Relaxed structures from a DFT study of pyrrole adsorbed on Si0.5Ge0.5(100)-(2×1), with one H on each dimer atom

They can include metastable forms and reference structures, such as a clean host or a free molecule. Learned potentials proposed many of the starting structures, and made any amorphous part.

A slab (C4Ge28H29NSi28), relaxed in r2SCAN+rVV10 with the first 32 atoms held:
90
Lattice="11.0667 0 0 0 11.0667 0 0 0 32" pbc="T T F"
H 3.598 0.842 5.015
H 9.121 0.841 5.006
H 4.704 1.916 5.021
H 10.257 1.954 5.036
H 0.807 3.582 5.037
H 6.372 3.599 5.017
H 1.93 4.685 5.029
H 7.483 4.721 5.046
H 9.133 6.326 5.044
H 3.584 6.371 5
H 4.724 7.489 5.036
H 10.237 7.505 5.044
H 0.831 9.102 5.049
H 6.342 9.119 5.042
H 1.928 10.234 5.017
H 7.467 10.225 5.018
Ge 2.767 0 5.959
Ge 8.3 0 5.959
Si 0 2.767 5.959
Ge 5.533 2.767 5.959
Ge 2.767 5.533 5.959
Si 8.3 5.533 5.959
Si 0 8.3 5.959
Si 5.533 8.3 5.959
Si 1.383 1.383 7.343
Ge 6.917 1.383 7.343
Si 4.15 4.15 7.343
Ge 9.683 4.15 7.343
Si 1.383 6.917 7.343
Si 6.917 6.917 7.343
Ge 4.15 9.683 7.343
Ge 9.683 9.683 7.343
Si 2.725 2.807 8.675
Si 0.053 5.513 8.701
Ge 5.534 5.533 8.722
Ge 2.755 8.275 8.741
Si 8.259 8.303 8.688
Si 5.549 11.048 8.714
Ge 11.063 0.046 8.76
Ge 8.33 2.741 8.787
Ge 4.121 1.389 9.985
Ge 9.668 6.898 9.983
Si 1.37 4.13 10.136
Si 6.931 4.162 10.063
Si 1.396 9.699 10.052
Si 9.713 1.399 10.228
Ge 4.163 6.917 10.223
Ge 6.905 9.668 10.167
Si 2.77 11.055 11.345
Ge 5.527 2.783 11.376
Si 8.285 5.542 11.352
Ge 11.051 8.325 11.361
Si 0.035 2.768 11.574
Ge 2.735 5.488 11.623
Si 5.541 8.303 11.638
Ge 8.335 11.062 11.635
Si 1.46 1.289 12.802
Si 6.992 6.831 12.834
Si 4.088 9.78 12.829
Ge 6.828 1.444 12.936
Ge 9.631 4.236 12.852
Ge 1.283 6.982 12.928
Si 9.773 9.608 12.907
Ge 4.228 4.083 12.976
Si 4.993 0.458 14.11
Ge 3.249 2.169 14.142
Si 6.073 5.088 14.13
Si 10.518 6.052 14.134
Ge 8.791 7.783 14.117
Ge 2.251 8.896 14.096
Si 0.497 10.607 14.055
Ge 7.775 3.329 14.165
H 5.337 0.037 15.5
H 5.8 5.541 15.518
H 10.861 5.659 15.534
H 8.365 8.152 15.547
H 0.17 11.014 15.454
H 2.78 2.454 15.574
H 8.193 2.981 15.603
H 2.632 8.613 15.566
H 2.497 4.847 16.239
H 3.333 7.164 16.641
C 3.371 5.064 16.831
N 3.776 6.352 17.038
H 4.188 3.164 17.549
C 4.243 4.239 17.507
C 4.894 6.371 17.826
C 5.205 5.067 18.137
H 5.367 7.299 18.098
H 6.033 4.748 18.749

A slab (C4Ge28H29NSi28), relaxed in r2SCAN+rVV10 with the first 32 atoms held:
90
Lattice="11.0667 0 0 0 11.0667 0 0 0 32" pbc="T T F"
H 3.598 0.842 5.015
H 9.121 0.841 5.006
H 4.704 1.916 5.021
H 10.257 1.954 5.036
H 0.807 3.582 5.037
H 6.372 3.599 5.017
H 1.93 4.685 5.029
H 7.483 4.721 5.046
H 9.133 6.326 5.044
H 3.584 6.371 5
H 4.724 7.489 5.036
H 10.237 7.505 5.044
H 0.831 9.102 5.049
H 6.342 9.119 5.042
H 1.928 10.234 5.017
H 7.467 10.225 5.018
Ge 2.767 0 5.959
Ge 8.3 0 5.959
Si 0 2.767 5.959
Ge 5.533 2.767 5.959
Ge 2.767 5.533 5.959
Si 8.3 5.533 5.959
Si 0 8.3 5.959
Si 5.533 8.3 5.959
Si 1.383 1.383 7.343
Ge 6.917 1.383 7.343
Si 4.15 4.15 7.343
Ge 9.683 4.15 7.343
Si 1.383 6.917 7.343
Si 6.917 6.917 7.343
Ge 4.15 9.683 7.343
Ge 9.683 9.683 7.343
Si 2.726 2.807 8.675
Si 0.053 5.512 8.702
Ge 5.534 5.533 8.722
Ge 2.755 8.276 8.741
Si 8.258 8.303 8.688
Si 5.55 11.048 8.715
Ge 11.064 0.045 8.76
Ge 8.33 2.741 8.787
Ge 4.12 1.387 9.987
Ge 9.668 6.899 9.983
Si 1.371 4.13 10.135
Si 6.932 4.162 10.063
Si 1.395 9.698 10.054
Si 9.713 1.398 10.228
Ge 4.164 6.918 10.223
Ge 6.904 9.665 10.169
Si 2.772 11.052 11.35
Ge 5.53 2.78 11.375
Si 8.285 5.543 11.353
Ge 11.051 8.324 11.362
Si 0.036 2.768 11.573
Ge 2.732 5.492 11.623
Si 5.54 8.302 11.642
Ge 8.337 11.057 11.634
Si 1.453 1.283 12.803
Ge 9.635 4.236 12.849
Si 6.994 6.833 12.839
Si 4.081 9.772 12.838
Ge 6.832 1.44 12.933
Ge 1.286 6.989 12.93
Si 9.776 9.606 12.91
Ge 4.233 4.091 12.969
Si 4.999 0.452 14.108
Ge 3.256 2.167 14.123
Si 6.082 5.084 14.129
Si 10.521 6.051 14.133
Ge 8.795 7.782 14.121
Ge 2.257 8.887 14.12
Si 0.503 10.598 14.061
Ge 7.781 3.325 14.157
H 5.336 0.046 15.505
H 5.799 5.516 15.521
H 10.863 5.651 15.531
H 0.164 11.017 15.454
H 2.781 2.45 15.565
H 8.196 2.978 15.597
H 8.368 8.15 15.55
H 2.636 8.571 15.574
H 2.553 6.064 16.216
C 3.434 5.931 16.824
H 3.43 3.823 16.887
N 3.861 4.683 17.182
H 4.23 7.915 17.297
C 4.298 6.843 17.387
C 4.986 4.776 17.954
C 5.28 6.112 18.102
H 5.475 3.895 18.334
H 6.108 6.516 18.661

A slab (C4Ge28H29NSi28), relaxed in r2SCAN+rVV10 with the first 32 atoms held:
90
Lattice="11.0667 0 0 0 11.0667 0 0 0 32" pbc="T T F"
H 3.598 0.842 5.015
H 9.121 0.841 5.006
H 4.704 1.916 5.021
H 10.257 1.954 5.036
H 0.807 3.582 5.037
H 6.372 3.599 5.017
H 1.93 4.685 5.029
H 7.483 4.721 5.046
H 9.133 6.326 5.044
H 3.584 6.371 5
H 4.724 7.489 5.036
H 10.237 7.505 5.044
H 0.831 9.102 5.049
H 6.342 9.119 5.042
H 1.928 10.234 5.017
H 7.467 10.225 5.018
Ge 2.767 0 5.959
Ge 8.3 0 5.959
Si 0 2.767 5.959
Ge 5.533 2.767 5.959
Ge 2.767 5.533 5.959
Si 8.3 5.533 5.959
Si 0 8.3 5.959
Si 5.533 8.3 5.959
Si 1.383 1.383 7.343
Ge 6.917 1.383 7.343
Si 4.15 4.15 7.343
Ge 9.683 4.15 7.343
Si 1.383 6.917 7.343
Si 6.917 6.917 7.343
Ge 4.15 9.683 7.343
Ge 9.683 9.683 7.343
Si 2.725 2.807 8.675
Si 0.053 5.513 8.701
Ge 5.534 5.533 8.722
Ge 2.755 8.275 8.741
Si 8.259 8.303 8.688
Si 5.549 11.049 8.714
Ge 11.063 0.045 8.76
Ge 8.329 2.741 8.787
Ge 4.121 1.389 9.986
Ge 9.667 6.898 9.983
Si 1.369 4.13 10.136
Si 6.93 4.162 10.064
Si 1.395 9.697 10.051
Si 9.712 1.399 10.228
Ge 4.162 6.917 10.223
Ge 6.904 9.667 10.168
Si 2.77 11.053 11.344
Ge 5.527 2.783 11.377
Si 8.284 5.542 11.352
Ge 11.051 8.325 11.362
Si 0.034 2.767 11.573
Ge 2.734 5.488 11.623
Si 5.54 8.302 11.639
Ge 8.334 11.062 11.635
Si 1.458 1.287 12.799
Si 6.99 6.83 12.835
Si 4.087 9.779 12.83
Ge 6.827 1.443 12.937
Ge 9.63 4.234 12.852
Ge 1.282 6.981 12.928
Si 9.772 9.607 12.908
Ge 4.226 4.083 12.978
Si 4.99 0.459 14.11
Ge 3.244 2.168 14.139
Si 6.073 5.087 14.133
Si 10.516 6.051 14.135
Ge 8.79 7.782 14.118
Ge 2.251 8.895 14.097
Si 0.497 10.606 14.055
Ge 7.774 3.328 14.165
H 5.333 0.038 15.501
H 5.802 5.538 15.522
H 10.859 5.656 15.534
H 8.364 8.151 15.547
H 0.17 11.014 15.453
H 2.764 2.452 15.568
H 8.193 2.981 15.603
H 2.631 8.61 15.566
H 2.471 4.902 16.19
H 3.378 7.179 16.657
C 3.341 5.076 16.802
N 3.786 6.345 17.045
H 4.08 3.134 17.496
C 4.172 4.208 17.476
C 4.889 6.309 17.853
C 5.15 4.988 18.141
H 5.39 7.214 18.152
H 5.955 4.627 18.76

A slab (C4Ge28H29NSi28), relaxed in r2SCAN+rVV10 with the first 32 atoms held:
90
Lattice="11.0667 0 0 0 11.0667 0 0 0 32" pbc="T T F"
H 3.598 0.842 5.015
H 9.121 0.841 5.006
H 4.704 1.916 5.021
H 10.257 1.954 5.036
H 0.807 3.582 5.037
H 6.372 3.599 5.017
H 1.93 4.685 5.029
H 7.483 4.721 5.046
H 9.133 6.326 5.044
H 3.584 6.371 5
H 4.724 7.489 5.036
H 10.237 7.505 5.044
H 0.831 9.102 5.049
H 6.342 9.119 5.042
H 1.928 10.234 5.017
H 7.467 10.225 5.018
Ge 2.767 0 5.959
Ge 8.3 0 5.959
Si 0 2.767 5.959
Ge 5.533 2.767 5.959
Ge 2.767 5.533 5.959
Si 8.3 5.533 5.959
Si 0 8.3 5.959
Si 5.533 8.3 5.959
Si 1.383 1.383 7.343
Ge 6.917 1.383 7.343
Si 4.15 4.15 7.343
Ge 9.683 4.15 7.343
Si 1.383 6.917 7.343
Si 6.917 6.917 7.343
Ge 4.15 9.683 7.343
Ge 9.683 9.683 7.343
Si 2.725 2.806 8.674
Si 0.05 5.512 8.702
Ge 5.535 5.532 8.721
Ge 2.754 8.277 8.742
Si 8.258 8.305 8.688
Si 5.55 11.047 8.714
Ge 11.062 0.046 8.761
Ge 8.332 2.74 8.788
Ge 4.121 1.386 9.985
Ge 9.663 6.899 9.983
Si 1.365 4.125 10.133
Si 6.933 4.161 10.063
Si 1.394 9.701 10.054
Si 9.714 1.398 10.232
Ge 4.164 6.918 10.22
Ge 6.91 9.671 10.17
Si 2.77 11.057 11.35
Ge 5.541 2.768 11.372
Si 8.28 5.545 11.356
Ge 11.052 8.322 11.36
Si 0.032 2.766 11.582
Ge 2.729 5.486 11.609
Si 5.543 8.307 11.634
Ge 8.338 11.064 11.646
Si 1.462 1.289 12.819
Si 6.988 6.84 12.84
Si 4.089 9.777 12.825
Ge 4.226 4.076 12.943
Ge 9.622 4.235 12.853
Ge 1.285 6.977 12.919
Si 9.779 9.604 12.913
Ge 6.835 1.444 12.957
Si 0.532 10.569 14.047
Si 4.995 0.45 14.113
Ge 3.262 2.176 14.144
Si 6.061 5.082 14.108
Si 10.525 6.045 14.132
Ge 8.799 7.777 14.122
Ge 2.284 8.859 14.105
Ge 7.773 3.337 14.181
H 5.321 0.013 15.5
H 5.71 5.502 15.496
H 10.867 5.651 15.53
H 0.227 10.942 15.462
H 2.826 2.515 15.581
H 8.175 3.07 15.631
H 8.375 8.148 15.553
H 2.672 8.533 15.556
H 8.744 10.779 16.185
H 10.559 1.367 16.633
C 8.616 0.572 16.822
N 9.646 1.444 17.047
C 7.534 1.014 17.549
H 6.569 0.535 17.595
C 9.243 2.439 17.894
C 7.929 2.195 18.226
H 9.916 3.226 18.189
H 7.324 2.799 18.882
